Relaxed structures: BaIr on amorphous Al2O3

The learned potential PET-MAD made the oxide and the electrode by melting and quenching. DFT then relaxed the atoms toward forces of 0.1 eV/Å.

A periodic stack of oxide and electrode (Al58Ba16Ir15O87), relaxed in r2SCAN:
176
Lattice="10.5 0 0 0 10.5 0 0 0 27.5357" pbc="T T T"
Al 2.938 9.166 -0.002
O 8.758 2.426 0.057
O 0.716 6.605 0.225
O 4.314 10.133 0.246
O 8.798 8.317 0.312
Al 1.523 2.957 0.383
O 8.975 5.755 0.408
O 6.396 6.715 0.366
Al 8.453 10.139 0.483
O 3.29 2.474 0.643
Al 4.595 1.253 0.664
O 0.965 1.31 1.133
O 0.039 3.81 1.094
Al 5.117 5.757 1.123
Al 7.479 7.711 1.327
O 1.902 8.932 1.333
O 3.49 6.333 1.454
Al 10.402 5.555 1.583
O 7.121 9.393 1.696
O 9.128 0.622 1.824
Al 9.256 2.457 1.809
O 5.653 1.247 2.104
O 7.784 3.295 2.47
O 5.766 4.939 2.515
Al 0.266 0.641 2.716
O 1.129 5.997 2.835
O 7.327 6.904 2.892
Al 6.407 10.327 2.95
Al 1.755 9.126 3.009
Al 7.627 5.036 3.069
O 9.365 5.372 3.145
Al 2.8 6.366 3.066
Al 6.432 2.415 3.213
O 10.252 2.218 3.411
O 2.012 0.336 3.474
O 10.492 9.43 3.463
O 2.663 7.915 3.926
O 7.146 1.011 4.117
O 3.408 5.073 4.09
O 5.719 9.166 4.132
O 5.121 3.012 4.235
Al 5.219 4.837 4.237
Al 0.094 5.865 4.312
Al 6.71 7.628 4.375
O 7.065 4.608 4.733
O 5.421 6.534 5.024
Al 10.479 2.768 5.083
Al 10.018 8.977 5.144
Al 2.167 0.554 5.22
O 0.761 4.452 5.233
O 0.346 7.325 5.29
O 8.157 8.072 5.283
O 3.969 0.752 5.638
Al 2.546 4.654 5.629
Al 2.141 7.924 5.698
Al 5.001 9.78 5.704
Al 7.746 1.069 5.821
O 1.209 1.829 5.859
Al 4.745 2.397 5.858
O 8.863 2.643 5.887
O 1.389 9.542 5.871
O 9.05 10.208 6.218
Al 7.551 3.876 6.303
O 2.736 6.308 6.343
O 3.933 8.528 6.349
O 6.445 2.377 6.522
O 3.679 3.635 6.47
Al 4.479 6.83 6.516
O 6.521 10.161 6.568
Al 7.83 8.921 6.827
O 7.748 5.025 7.576
O 5.216 6.407 7.981
O 7.672 7.942 8.241
Ba 1.05 0.604 8.533
Al 6.891 6.258 8.681
Ba 10.135 4.956 9.039
Ba 6.976 1.127 9.236
Ba 3.966 4.295 9.608
Ba 4.228 8.329 9.812
Ba 8.724 8.425 10.899
Ir 3.155 1.145 11.013
Ir 9.2 2.765 10.983
Ir 6.958 3.693 10.971
Ir 1.303 2.88 11.098
Ir 10.284 0.588 11.243
Ir 6.387 6.029 11.237
Ir 1.627 7.255 11.36
Ir 1.733 9.662 11.542
Ir 5.413 1.837 11.569
Ir 1.934 4.972 12.227
Ir 4.091 6.51 12.421
Ba 9.273 5.392 12.823
Ba 4.972 9.417 13.398
Ba 7.992 1.854 13.673
Ba 4.663 3.75 13.79
Ir 6.252 6.448 13.862
Ba 1.323 1.841 13.959
Ba 1.331 7.823 14.299
Ir 1.669 4.842 14.709
Ir 7.436 5.017 15.493
Ir 9.903 4.69 15.715
Ba 4.496 6.153 16.637
Ba 8.669 7.197 17.242
Ba 7.39 2.969 18.059
Ba 1.185 4.091 18.125
O 4.781 5.335 19.637
O 1.938 6.347 19.579
O 9.63 7.6 19.949
O 7.703 4.444 20.2
O 5.821 1.903 20.376
Al 6.312 5.425 20.509
Al 3.41 6.02 20.486
Al 0.589 6.875 20.619
O 6.784 7.11 20.592
Al 9.275 3.967 21.018
Al 8.33 7.99 21.033
O 7.279 9.461 20.997
Al 6.441 0.48 21.247
O 0.005 5.331 21.451
O 4.09 7.383 21.502
Al 5.695 8.294 21.538
Al 5.841 2.882 21.851
O 5.034 9.987 21.911
O 2.701 5.302 22.003
O 1.246 7.779 22.041
O 5.873 4.709 22.19
O 7.074 1.618 22.469
O 8.994 3.598 22.735
O 8.935 7.668 22.715
Al 1.123 4.928 22.784
Al 2.771 6.985 22.855
O 4.579 2.343 23.016
O 6.314 7.638 23.074
Al 4.178 10.364 23.361
Al 5.711 5.999 23.455
Al 8.22 2.337 23.577
O 1.361 3.344 23.62
Al 0.044 7.607 23.556
O 2.624 0.76 23.672
Al 2.925 2.538 23.71
O 1.267 6.313 23.942
O 3.26 8.837 24.02
O 4.102 6.384 24.103
Al 7.815 7.643 24.186
O 0.282 9.363 24.165
O 9.567 1.454 24.399
Al 1.888 9.9 24.55
O 5.206 0.344 24.72
O 7.842 9.456 24.662
O 6.877 6.048 24.826
Al 5.284 2.115 24.859
O 7.02 2.443 24.91
Al 0.163 2.862 24.924
Al 9.401 10.238 24.944
O 3.757 3.021 25.185
O 9.398 7.324 25.193
Al 4.16 7.74 25.219
O 9.869 4.195 25.604
Al 6.393 9.881 25.666
O 5.652 8.342 25.757
O 1.079 2.151 26.28
O 1.969 10.059 26.294
Al 6.489 5.595 26.468
O 3.099 7.587 26.619
Al 7.199 2.3 26.736
O 9.769 10.348 26.673
O 7.192 0.387 26.899
O 5.381 2.251 26.874
Al 3.879 3.567 26.86
O 7.291 4.14 26.858
Al 9.707 7.097 26.918
O 4.846 5.046 27.031
Al 0.768 0.601 27.087
Al 9.06 4.142 27.105
O 2.317 4.476 27.183
Al 2.392 6.202 27.491

A periodic stack of oxide and electrode (Al58Ba16Ir15O87), relaxed in r2SCAN:
176
Lattice="10.5 0 0 0 10.5 0 0 0 27.9593" pbc="T T T"
O 8.574 8.103 0.326
O 6.339 10.273 0.528
O 0.889 0.767 0.559
O 8.45 1.645 0.621
O 5.996 7.148 0.716
Al 6.77 5.61 0.93
Al 6.906 8.612 0.931
Al 9.709 6.918 1.03
Al 10.02 1.691 1.432
Al 3.718 5.721 1.398
Al 2.482 0.984 1.458
O 5.282 4.708 1.569
Al 2.272 8.354 1.586
Al 7.433 0.664 1.863
O 8.29 6.083 1.918
O 0.745 7.385 1.922
O 3.51 2.303 2.161
O 2.451 4.918 2.309
O 2.734 9.876 2.333
O 3.525 7.292 2.385
O 6.381 1.927 2.465
Al 5.104 3.07 2.473
O 9.247 0.471 2.613
O 7.206 9.307 2.596
O 1.476 1.307 3.103
Al 1.375 6.041 3.071
O 10.346 5.325 3.512
Al 8.646 5.724 3.573
Al 2.72 2.753 3.705
Al 10.192 3.476 3.713
Al 10.447 0.697 3.832
O 4.392 3.653 4.04
Al 2.512 10.386 4.056
Al 3.798 7.44 4.226
Al 7.088 8.621 4.181
O 8.299 4.143 4.287
O 1.959 6.961 4.478
O 8.291 7.199 4.503
O 5.674 7.593 4.474
O 1.466 3.646 4.643
O 3.204 1.341 4.819
O 0.835 9.967 4.766
O 9.975 1.999 4.881
O 3.517 9.131 4.881
Al 4.574 4.397 5.587
O 4.079 6.127 5.597
O 7.116 9.874 5.554
Al 7.793 4.038 5.986
Al 5.681 6.789 6.122
O 5.688 2.018 6.237
O 6.189 4.915 6.192
Al 8.757 6.87 6.222
Al 1.437 6.97 6.172
Al 4.003 1.687 6.333
O 10.26 7.741 6.344
Al 1.707 3.883 6.398
Al 0.46 9.392 6.412
Al 7.035 1.023 6.564
Al 9.969 1.855 6.627
O 3.453 3.419 6.634
O 8.867 5.215 6.719
Al 3.562 9.271 6.678
O 8.224 2.394 6.76
O 7.248 7.427 6.926
O 1.467 5.488 7.004
O 1.977 8.53 6.962
O 4.994 8.319 7.106
Al 6.625 9.054 7.121
O 10.12 0.192 7.181
O 3.595 0.358 7.388
O 0.657 2.869 7.385
O 6.939 10.492 8.039
Ba 10.228 4.907 9.04
Ba 5.725 4.146 9.485
Ba 9.138 0.274 9.829
Ba 2.325 1.829 10.111
Ba 5.492 9.837 10.57
Ba 2.18 7.414 11.636
Ir 8.945 4.066 11.944
Ir 0.998 4.171 11.86
Ir 7.397 1.976 11.995
Ir 3.606 4.313 12.017
Ir 4.951 6.52 12.002
Ir 6.325 4.32 12.207
Ir 10.264 1.882 12.368
Ba 8.043 7.123 12.405
Ir 4.887 2.193 12.605
Ir 8.8 10.373 12.892
Ir 3.71 0.023 13.114
Ir 2.264 2.212 13.201
Ir 4.847 8.361 13.501
Ir 6.33 10.478 13.495
Ba 0.904 10.156 14.579
Ba 0.449 5.039 14.697
Ba 7.967 2.601 14.753
Ba 4.398 5.259 14.96
Ir 2.12 2.813 15.554
Ba 7.442 8.836 15.831
Ba 4.379 1.023 16.01
Ir 3.043 3.869 17.544
Ba 0.915 1.865 18.766
Ba 4.999 4.593 19.421
Ba 1.15 6.26 19.439
O 9.145 1.135 19.806
Al 8.548 9.937 20.045
O 2.015 0.48 20.629
O 6.649 2.865 20.817
O 2.174 8.243 20.771
O 10.039 9.085 20.886
Al 8.111 1.909 20.971
O 9.669 6.118 21.118
O 6.862 5.618 21.284
O 3.423 5.866 21.266
Al 1.202 9.606 21.297
O 7.384 0.233 21.381
O 4.678 0.805 21.455
O 5.208 8.273 21.457
Al 3.514 7.598 21.624
O 3.787 3.179 21.715
O 9.178 3.259 21.695
Al 8.448 4.958 21.706
Al 2.909 1.488 21.756
Al 5.394 2.368 21.878
Al 9.546 7.707 21.945
Al 5.821 9.994 21.921
Al 6.534 7.163 22.025
Al 0.457 2.929 22.338
O 7.921 8.11 22.293
Al 2.97 4.623 22.445
O 1.169 4.62 22.824
O 1.105 9.729 23.076
O 0.163 7.316 23.39
O 3.136 7.604 23.361
O 3.034 1.034 23.527
O 8.666 5.336 23.471
O 5.611 2.35 23.625
O 6.032 6.858 23.742
O 5.488 9.979 23.664
Al 10.453 5.601 23.766
O 0.377 2.16 23.991
O 3.941 4.936 23.969
Al 1.559 8.226 24.162
Al 1.502 0.532 24.282
Al 4.334 6.665 24.308
Al 4.612 1 24.417
Al 7.358 5.926 24.599
Al 5.09 3.679 24.738
O 6.378 4.673 25.243
Al 5.674 9.12 25.24
O 0.122 4.87 25.372
O 2.004 9.511 25.364
O 3.995 2.521 25.494
Al 0.326 2.947 25.637
O 1.85 6.869 25.586
O 4.477 7.77 25.714
O 4.911 0.059 25.941
O 8.49 6.52 25.864
O 7.195 8.863 25.909
O 1.347 1.282 26.022
O 10.124 9.254 26.439
O 9.245 3.174 26.455
Al 8.693 8.3 26.473
Al 2.769 2.233 26.68
O 1.738 3.676 26.743
Al 9.159 5.03 26.68
Al 1.442 5.484 26.741
Al 2.969 7.729 26.673
Al 1.074 10.073 26.931
O 6.192 2.272 27.145
Al 5.313 0.836 27.47
Al 7.773 2.815 27.452
O 10.402 5.829 27.748
O 7.739 4.602 27.805
O 2.948 6.191 27.759
O 2.238 8.846 27.849
O 3.523 1.176 27.894

A periodic stack of oxide and electrode (Al58Ba16Ir15O87), relaxed in r2SCAN:
176
Lattice="10.5 0 0 0 10.5 0 0 0 27.5965" pbc="T T T"
O 8.241 0.679 0.058
Al 4.853 5.565 0.336
Al 7.745 6.845 0.549
O 5.209 3.796 0.631
O 5.868 6.978 0.609
O 3.875 8.81 0.688
O 3.172 5.783 0.915
O 4.628 1.111 1.155
Al 0.815 2.54 1.204
Al 2.242 7.876 1.222
Al 6.829 3.578 1.299
Al 3.059 0.079 1.417
O 0.73 6.645 1.447
O 6.901 9.378 1.589
Al 8.453 1.325 1.701
O 1.637 3.959 1.731
O 8.695 7.512 1.847
Al 5.321 8.358 1.776
O 2.095 1.513 1.927
O 7.125 5.168 1.938
O 1.758 9.44 2.144
O 6.92 2.065 2.225
O 9.846 2.369 2.158
Al 2.154 5.553 2.494
O 9.082 0.132 2.78
Al 5.447 1.025 2.786
O 2.955 7.253 2.841
Al 8.431 9.001 2.79
Al 9.991 6.644 2.891
O 4.757 9.769 2.897
Al 2.705 2.824 3.048
O 5.727 7.404 3.292
O 3.363 4.474 3.379
Al 6.83 5.944 3.525
Al 10.276 1.548 3.715
O 4.25 2.004 3.705
O 10.021 8.257 3.734
Al 0.956 9.286 3.746
O 0.836 5.809 3.842
O 8.534 6.171 4.05
O 1.375 2.423 4.219
Al 5.88 9.193 4.255
O 6.314 0.52 4.408
O 7.599 8.765 4.359
Al 3.432 7.708 4.493
O 0.292 0.135 4.679
O 9.043 2.272 4.814
O 5.966 4.985 4.791
Al 4.19 4.781 4.899
O 1.96 8.585 5.005
Al 8.707 7.581 5.223
Al 7.52 1.401 5.43
O 3.202 6.163 5.395
O 4.622 8.734 5.402
Al 4.617 1.949 5.492
Al 1.399 5.742 5.536
Al 1.965 2.505 5.925
O 3.586 3.413 5.876
O 6.263 2.542 5.98
Al 9.873 3.241 6.12
O 0.915 4.149 6.124
O 3.271 0.965 6.222
Al 10.16 0.303 6.347
Al 6.729 4.284 6.549
O 8.424 0.474 6.619
Al 1.461 8.467 6.736
O 0.425 1.869 6.811
Al 4.192 9.869 6.825
O 8.507 3.971 6.864
O 1.039 6.779 6.904
O 0.289 9.578 7.356
O 2.938 8.856 7.599
Ba 7.549 8.97 8.13
Ba 9.463 5.949 8.546
Ba 2.943 6.569 9.076
Ba 2.109 0.344 9.213
Ba 9.138 1.912 9.689
Ba 5.568 3.706 9.942
Ir 7.266 6.616 11.15
Ir 8.693 8.582 11.143
Ir 0.384 6.749 11.285
Ir 0.752 3.909 11.357
Ir 8.953 4.68 11.425
Ir 0.534 9.359 11.612
Ba 5.758 9.689 11.588
Ir 4.828 6.182 11.746
Ir 0.861 1.534 11.85
Ir 2.709 7.961 11.957
Ir 2.494 5.451 12.132
Ir 7.48 2.237 12.286
Ir 2.799 10.459 12.252
Ir 9.028 0.271 12.592
Ir 6.72 4.614 12.666
Ba 3.729 2.877 13.227
Ba 8.994 7.169 13.73
Ba 9.83 3.145 14.106
Ba 4.603 6.715 14.515
Ba 1.375 9.606 14.7
Ba 6.494 0.936 15.041
Ir 8.934 10.113 15.083
Ba 8.482 7.518 17.774
Ba 9.511 0.82 18.084
O 9.499 6.856 20.027
O 0.358 1.235 20.389
Al 10.075 8.534 20.489
Ba 5.641 10.223 20.738
O 3.214 0.951 20.785
O 8.023 2.331 20.845
O 1.429 8.91 20.908
Al 1.597 0.214 21.114
Al 9.747 2.293 21.23
Al 9.458 5.602 21.239
O 10.359 4.003 21.301
O 5.17 3.384 21.491
O 7.685 5.04 21.476
Al 6.969 3.425 21.724
Al 3.703 2.275 21.787
O 1.043 6.312 21.754
O 2.781 3.773 22.005
O 6.506 7.902 21.992
O 9.344 8.945 22.028
Al 2.232 7.684 22.061
Al 1.284 4.633 22.183
O 3.668 6.436 22.219
Al 4.337 4.757 22.47
O 3.861 8.926 22.469
Al 7.42 6.382 22.769
Al 7.844 8.938 22.831
O 1.644 0.347 22.927
O 9.694 1.653 22.86
O 9.2 6.257 22.912
O 7.148 0.01 22.958
Al 4.947 7.504 22.96
O 5.834 5.697 23.171
O 4.222 1.322 23.275
O 6.874 2.677 23.447
Al 3.246 10.255 23.514
Al 8.072 1.351 23.572
O 1.514 7.933 23.682
Al 0.207 6.68 23.77
O 0.862 4.946 23.875
Al 0.279 0.914 24.094
O 4.466 4.008 24.128
O 7.612 7.807 24.164
Al 5.249 2.424 24.31
O 5.076 7.328 24.806
O 1.185 2.301 24.886
Al 5.22 5.456 24.999
O 8.929 1.014 25.07
O 3.204 9.424 25.069
Al 0.519 3.91 25.224
O 10.482 7.266 25.442
Al 1.371 8.614 25.398
O 0.814 10.343 25.443
O 9.313 3.622 25.518
Al 6.586 7.954 25.573
O 5.298 1.924 25.947
O 6.769 5.447 25.91
Al 1.627 1.302 26.352
Al 8.231 4.639 26.434
O 4.081 5.287 26.355
O 5.8 9.508 26.376
Al 8.991 1.979 26.545
O 1.054 4.963 26.587
Al 4.023 9.578 26.602
O 7.792 8.166 26.892
O 2.788 2.843 27.052
Al 0.274 6.574 27.1
O 1.639 7.922 27.093
O 2.83 0.292 27.2
Al 2.627 4.608 27.234
O 0.194 1.928 27.28
Al 4.465 2.302 27.414
O 9.056 5.864 27.386
O 7.945 3.24 27.543
Al 7.227 9.744 27.472

A periodic stack of oxide and electrode (Al58Ba16Ir15O87), relaxed in r2SCAN:
176
Lattice="10.5 0 0 0 10.5 0 0 0 26.9234" pbc="T T T"
O 7.477 8.47 0.137
Al 9.85 3.371 0.439
O 1.853 5.949 0.62
O 6.85 5.737 0.714
Al 0.205 6.385 0.712
O 1.133 3.241 1.115
O 4.222 1.801 1.224
O 9.037 1.926 1.239
O 4.075 4.669 1.228
O 9.758 4.986 1.32
O 2.515 9.527 1.322
O 6.513 3.27 1.415
O 6.591 0.278 1.515
Al 4.787 10.483 1.53
Al 9.944 0.404 1.585
Al 7.368 1.801 1.846
Al 7.167 9.073 1.813
O 0.19 7.744 1.904
Al 4.846 3.256 2.026
O 5.378 8.714 2.029
Al 2.738 5.519 2.058
O 0.919 1.04 2.237
Al 1.773 8.354 2.382
O 8.909 9.674 2.383
Al 6.859 5.965 2.491
O 7.697 7.526 2.686
O 2.992 7.162 2.753
Al 1.284 2.855 2.894
Al 2.321 0.396 3.14
Al 9.457 4.769 3.051
O 4.1 0.176 3.233
Al 9.353 7.954 3.164
O 7.747 4.689 3.342
Al 4.621 7.686 3.268
O 2.101 4.517 3.408
O 5.379 6.113 3.424
O 7.346 1.91 3.572
O 10.168 3.26 3.551
O 5.204 3.49 3.734
O 9.846 6.251 3.797
O 1.471 9.447 3.766
O 2.093 1.831 4.183
Al 6.995 3.522 4.479
O 4.649 8.559 4.803
Al 4.824 10.347 4.85
Al 4.7 4.776 4.904
O 9.69 8.4 4.894
O 9.709 0.713 5.014
Al 7.895 1.053 5.015
Al 0.294 9.748 5.109
Al 10.028 2.52 5.181
O 6.477 0.154 5.439
Al 2.055 4.885 5.356
O 3.581 6.089 5.434
Al 9.905 6.669 5.518
O 8.31 2.759 5.604
O 3.409 3.698 5.791
O 6.242 4.56 5.792
O 0.898 3.303 5.922
O 3.667 0.575 5.973
Al 2.456 2.151 6.028
O 0.895 5.987 6.073
Al 4.35 7.49 6.244
O 8.634 6.194 6.569
O 1.145 9.574 6.562
O 5.854 7.062 7.006
Al 7.008 5.716 7.148
Al 2.697 10.107 7.245
O 3.632 8.594 7.404
Ba 4.887 3.029 8.069
Ba 6.154 9.676 8.109
Ba 10.236 4.41 8.184
Ir 1.973 1.426 8.647
Ba 10.089 8.96 8.58
Ir 7.228 4.407 9.346
Ir 7.894 2.082 9.435
Ir 10.213 1.43 9.636
Ba 3.454 7.593 10.018
Ir 3.836 0.501 10.189
Ir 1.476 10.229 10.628
Ir 7.957 10.338 10.922
Ir 5.96 1.634 10.996
Ir 5.574 4.076 11.198
Ba 7.503 6.876 11.232
Ba 2.54 3.056 11.43
Ir 5.595 9.592 11.438
Ir 9.999 9.312 11.744
Ba 8.822 2.688 12.252
Ir 4.343 5.725 12.453
Ir 5.111 8.021 13.184
Ba 0.804 6.516 13.342
Ba 2.715 10.038 13.531
Ba 7.615 9.762 14.059
Ir 3.37 6.883 14.589
Ba 5.083 4.232 14.843
Ir 2.95 5.834 16.866
Ba 1.021 3.571 17.43
Ba 4.856 7.828 17.439
Ba 0.799 7.636 18.212
Ba 6.086 3.16 19.123
Al 3.314 5.035 19.115
O 2.526 3.532 19.7
Al 9.22 5.065 19.927
O 3.832 8.542 20.018
O 7.445 4.997 20.2
O 4.685 5.278 20.23
O 8.102 2.153 20.317
O 6.755 10.071 20.367
O 9.46 8.493 20.533
O 6.382 7.655 20.63
O 10.325 3.707 20.725
O 1.457 7.262 20.692
Al 5.272 9.126 20.754
Al 6.155 5.911 20.904
Al 7.826 8.714 20.93
O 0.59 1.391 21.11
Al 1.602 3.056 21.087
Al 7.11 1.073 21.256
Al 9.491 2.116 21.426
Al 2.836 8.038 21.397
Al 10.442 7.431 21.503
O 9.577 5.922 21.561
O 5.663 1.933 21.681
O 8.546 0.612 22.225
O 2.696 1.928 22.173
O 4.733 9.798 22.223
Al 1.544 0.602 22.33
O 2.014 9.395 22.28
O 1.669 4.464 22.398
Al 10.37 4.63 22.485
O 7.661 8.602 22.71
Al 4.314 2.182 22.757
O 6.238 5.905 22.757
O 3.343 6.989 22.81
O 9.805 2.997 23.002
O 4.409 3.951 23.146
Al 3.068 5.216 23.152
O 0.2 7.605 23.321
Al 6.618 7.462 23.55
Al 8.352 10.101 23.661
Al 6.005 4.446 23.801
Al 1.236 8.946 23.828
O 0.697 0.17 23.908
O 7.324 3.268 23.92
Al 5.119 10.083 23.862
O 6.739 0.132 24.209
O 9.743 5.207 24.152
O 4.379 1.191 24.287
O 5.24 8.326 24.3
Al 9.149 3.522 24.567
Al 9.424 6.934 24.553
O 9.165 8.951 24.72
Al 7.179 1.716 24.825
Al 3.748 7.381 24.79
O 8.863 1.204 24.883
O 3.078 5.683 24.872
O 7.536 6.838 24.93
O 2.456 8.702 25.157
Al 0.043 0.895 25.443
O 5.666 4.703 25.537
O 0.198 2.773 25.76
O 3.393 3.213 26.024
O 6.188 2.22 26.133
O 1.806 0.894 26.188
Al 4.49 1.712 26.159
O 8.479 3.784 26.242
Al 3.994 5.057 26.297
O 4.683 6.903 26.323
O 9.951 7.195 26.28
Al 9.109 8.79 26.441
Al 6.492 7.022 26.452
Al 2.693 9.898 26.539
Al 1.847 2.635 26.559
O 4.382 10.405 26.598
Al 6.804 4.031 26.761
O 10.069 10.223 26.858

A periodic stack of oxide and electrode (Al58Ba16Ir15O87), relaxed in r2SCAN:
176
Lattice="10.5 0 0 0 10.5 0 0 0 27.0491" pbc="T T T"
O 6.239 3.265 0.038
Al 0.405 0.493 0.138
O 9.02 4.479 0.064
O 3.562 4.144 0.188
O 6.33 5.723 0.174
O 4.066 1.332 0.459
Al 5.827 1.627 0.488
O 1.75 9.838 0.518
O 1.169 5.887 0.619
Al 3.573 10.093 0.633
Al 2.872 2.616 0.653
Al 1.113 7.855 0.709
Al 7.362 4.432 0.81
Al 5.798 7.353 0.781
O 9.82 8.103 0.795
O 4.077 6.712 1.102
Al 10.194 5.197 1.228
O 5.004 9.472 1.464
O 10.251 1.136 1.648
O 6.294 1.37 2.199
O 9.098 6.191 2.219
O 8.063 9.727 2.171
O 6.73 7.471 2.252
O 1.938 7.779 2.311
O 2.409 2.439 2.358
O 0.241 3.999 2.404
O 7.54 4.001 2.515
Al 8.741 8.033 2.52
Al 6.348 10.019 2.531
Al 0.651 2.292 2.662
Al 3.309 6.67 2.741
Al 9.424 0.214 3.082
O 2.701 5.081 3.285
O 10.083 9.055 3.335
Al 7.116 2.485 3.4
Al 8.151 5.503 3.595
Al 3.061 3.393 3.802
Al 1.084 8.326 3.775
Al 0.81 4.956 3.911
Al 6.147 7.439 3.941
O 8.195 1.181 4.003
O 0.221 1.296 4.05
O 4.289 7.357 4.077
O 6.127 9.311 4.152
O 8.149 7.368 4.275
O 6.431 5.66 4.385
O 9.549 4.869 4.502
O 0.884 6.67 4.469
O 4.393 2.699 4.613
O 1.502 3.464 4.776
O 2.106 9.146 4.829
O 7.158 3.13 5.081
Al 3.396 8.232 5.494
Al 0.535 2.142 5.563
Al 8.149 1.601 5.799
Al 6.596 4.663 5.842
Al 6.055 9.697 5.89
Al 8.37 7.431 6.079
O 6.391 0.956 6.247
Al 5.06 2.318 6.224
O 9.512 2.846 6.236
Al 9.486 4.604 6.241
Al 0.892 6.828 6.264
O 4.509 9.157 6.439
O 8.01 5.587 6.558
O 2.594 7.078 6.622
O 7.15 8.527 6.64
O 9.106 0.398 6.727
O 9.963 7.739 6.716
O 1.309 1.32 6.87
O 5.477 3.944 6.928
O 0.44 5.245 6.933
O 3.902 1.88 7.455
Al 0.129 0.1 7.575
Ba 2.88 4.49 7.722
Al 2.634 0.938 8.215
Ba 3.833 8.162 8.874
Ba 7.557 10.053 8.891
Ba 10.338 7.324 9.502
Ir 1.036 10.242 9.717
Ba 5.387 2.739 10.098
Ir 2.725 5.444 10.441
Ir 3.353 0.516 10.665
Ba 9.939 2.861 10.845
Ir 5.28 9.689 11.336
Ir 2.786 3.015 11.457
Ir 9.709 10.078 11.476
Ir 7.565 8.833 11.719
Ir 1.293 0.985 12.081
Ba 5.401 6.412 12.107
Ba 1.991 8.392 12.554
Ir 2.023 5.205 12.809
Ir 6.788 3.61 13.218
Ir 4.376 3.676 13.29
Ba 9.522 5.957 13.474
Ir 1.022 3.062 13.711
Ir 9.251 8.838 13.784
Ba 6.924 0.461 13.891
Ir 10.175 0.667 13.999
Ir 8.963 2.933 14.05
Ba 3.256 1.069 14.439
Ba 2.764 5.242 15.614
Ba 6.594 4.296 15.964
Ba 9.989 8.976 16.602
Ba 10.312 2.709 16.772
Ba 6.342 10.423 19.242
O 0.208 2.263 19.583
O 3.604 8.488 19.593
O 6.536 7.353 19.702
O 8.808 10.179 19.899
O 1.737 4.935 19.959
O 0.68 9.68 19.997
Al 10.225 0.707 20.188
O 6.039 2.826 20.286
Al 4.9 7.544 20.298
O 4.539 5.683 20.416
O 9.49 7.077 20.408
Al 0.501 6.125 20.546
Al 2.193 8.947 20.495
Al 0.877 3.463 20.646
Al 5.824 4.479 20.831
Al 7.709 6.885 20.899
Al 9.51 8.849 20.926
Al 3.175 4.728 21.125
O 1.68 7.34 21.21
O 2.423 3.063 21.445
O 5.266 8.825 21.602
O 6.962 0.574 21.719
O 0.047 4.727 21.748
O 7.097 5.391 21.774
Al 5.888 2.072 21.903
O 7.948 8.348 21.891
O 10.064 1.095 21.995
O 2.479 9.988 21.952
O 4.813 3.801 22.255
O 4.474 1.085 22.522
O 10.36 9.082 22.486
Al 8.391 1.291 22.642
O 3.047 5.531 22.739
Al 6.856 9.505 22.656
Al 4.161 9.668 22.732
Al 3.131 2.183 22.805
O 7.362 2.761 22.814
Al 2.238 7.056 22.877
Al 0.957 10.472 22.926
Al 7.239 4.448 23.37
Al 10.444 5.119 23.469
O 1.695 1.44 23.649
O 0.675 6.722 23.683
O 3.259 8.259 23.657
O 8.099 0.034 23.869
Al 4.187 4.694 23.883
O 5.622 9.542 23.943
O 8.784 4.889 24.116
Al 10.313 8.278 24.059
O 3.247 3.207 24.304
O 5.903 4.517 24.542
O 1.082 9.497 24.578
O 0.533 4.013 24.784
Al 1.669 2.656 24.946
O 9.041 7.896 25.084
Al 2.602 8.798 25.221
O 8.889 2.28 25.251
O 3.937 5.676 25.421
Al 8.2 0.757 25.478
Al 9.363 3.871 25.489
Al 5.755 9.574 25.682
O 4 9.553 26.026
O 6.561 0.601 26.25
Al 5.214 4.631 26.29
O 2.152 7.544 26.317
O 9.364 10.337 26.449
O 1.482 1.994 26.617
O 6.773 8.421 26.628
Al 8.682 8.615 26.584
Al 2.881 5.918 26.883
